Relaxed structures: BeCuGaSe3

The Cu and Ga atoms of BeCuGaSe3 were arranged in different patterns on the sites that they share. All patterns used one cell of 12 atoms with 4 of these sites, and the atoms and the lattice relaxed.

BeCuGaSe3 (P1), Cm order with 71% unlike pairs, relaxed in HSE06 (VASP):
12
Lattice="6.3863 -1.9218 -0.0152 4.0286 1.9216 4.9623 -2.3575 -3.8431 4.9774" pbc="T T T"
Se 2.724 -1.922 2.874
Be 0.495 -1.922 3.259
Se 0.006 -3.844 4.379
Se 6.392 -1.922 4.364
Cu 4.026 -1.921 4.947
Se 3.47 -3.843 6.296
Se 3.47 0 6.296
Ga 1.108 -3.843 6.528
Ga 7.494 -1.922 6.513
Se 6.752 -3.843 7.837
Be 4.524 -3.844 8.221
Cu 1.668 -1.921 9.925

BeCuGaSe3 (started in P1), Cm order with 71% unlike pairs, relaxed in PBEsol (GPAW) (doubtful: it relaxed to a cell whose proportions differ from the given one's by over 8%):
{"group": "Cm", "cell": {"a": 12.691, "b": 3.835, "c": 5.459, "beta": 115.31}, "sites": [["Be", "2a", 0.1595, 0.5, 0.6559], ["Cu", "2a", 0.499, 0.5, 0.9975], ["Ga", "2a", 0.3293, 0, 0.3137], ["Se", "2a", 0.007, 0.5, 0.2608], ["Se", "2a", 0.1598, 0, 0.8782], ["Se", "2a", 0.3224, 0.5, 0.5882]]}

BeCuGaSe3 (P1), Cm order with 71% unlike pairs, relaxed in r2SCAN (VASP):
12
Lattice="6.3711 -1.9218 -0.0075 4.0248 1.9209 4.9479 -2.3457 -3.8423 4.9555" pbc="T T T"
Se 2.734 -1.92 2.886
Be 0.494 -1.922 3.245
Se -0.01 -3.843 4.367
Se 6.361 -1.923 4.359
Cu 4.019 -1.922 4.933
Se 3.481 -3.843 6.251
Se 3.481 -0.001 6.251
Ga 1.117 -3.841 6.506
Ga 7.488 -1.92 6.499
Se 6.759 -3.842 7.834
Be 4.519 -3.844 8.193
Cu 1.673 -1.922 9.889

BeCuGaSe3 (Cc), relaxed in PBEsol (GPAW) (doubtful: it relaxed to a cell whose proportions differ from the given one's by over 8%):
{"group": "Cc", "cell": {"a": 6.653, "b": 11.502, "c": 6.66, "beta": 109.52}, "sites": [["Be", "4a", 0.4068, 0.2508, 0.9992], ["Cu", "4a", 0.4005, 0.414, 0.4987], ["Ga", "4a", 0.4205, 0.0881, 0.5059], ["Se", "4a", 0.2684, 0.2512, 0.6387], ["Se", "4a", 0.2819, 0.0917, 0.1145], ["Se", "4a", 0.3006, 0.4085, 0.1222]]}

BeCuGaSe3 (Cm), Cm order with 57% unlike pairs, relaxed in HSE06 (VASP):
{"group": "Cm", "cell": {"a": 6.702, "b": 11.577, "c": 6.709, "beta": 109.54}, "sites": [["Be", "2a", 0.1457, 0, 0.48], ["Be", "2a", 0.1779, 0.5, 0.036], ["Cu", "4b", 0.1585, 0.1634, 0.0145], ["Ga", "4b", 0.1556, 0.3346, 0.4804], ["Se", "2a", 0.0206, 0, 0.1397], ["Se", "2a", 0.0238, 0.5, 0.6412], ["Se", "4b", 0.0359, 0.3425, 0.1097], ["Se", "4b", 0.0447, 0.1596, 0.6262]]}

BeCuGaSe3 (Cm), Cm order with 57% unlike pairs, relaxed in PBEsol (GPAW) (doubtful: it relaxed to a cell whose proportions differ from the given one's by over 8%):
{"group": "Cm", "cell": {"a": 6.678, "b": 11.515, "c": 6.659, "beta": 109.55}, "sites": [["Be", "2a", 0.1479, 0, 0.4828], ["Be", "2a", 0.1748, 0.5, 0.0278], ["Cu", "4b", 0.159, 0.1634, 0.0152], ["Ga", "4b", 0.1566, 0.3339, 0.4809], ["Se", "2a", 0.0213, 0, 0.1379], ["Se", "2a", 0.022, 0.5, 0.6439], ["Se", "4b", 0.0321, 0.3409, 0.104], ["Se", "4b", 0.048, 0.1582, 0.6329]]}

BeCuGaSe3 (Cm), Cm order with 57% unlike pairs, relaxed in r2SCAN (VASP):
{"group": "Cm", "cell": {"a": 6.689, "b": 11.554, "c": 6.692, "beta": 109.44}, "sites": [["Be", "2a", 0.1465, 0, 0.4804], ["Be", "2a", 0.1774, 0.5, 0.0346], ["Cu", "4b", 0.159, 0.1636, 0.013], ["Ga", "4b", 0.1554, 0.3341, 0.4809], ["Se", "2a", 0.0222, 0, 0.1382], ["Se", "2a", 0.0234, 0.5, 0.6413], ["Se", "4b", 0.0346, 0.3411, 0.1086], ["Se", "4b", 0.045, 0.1595, 0.6295]]}
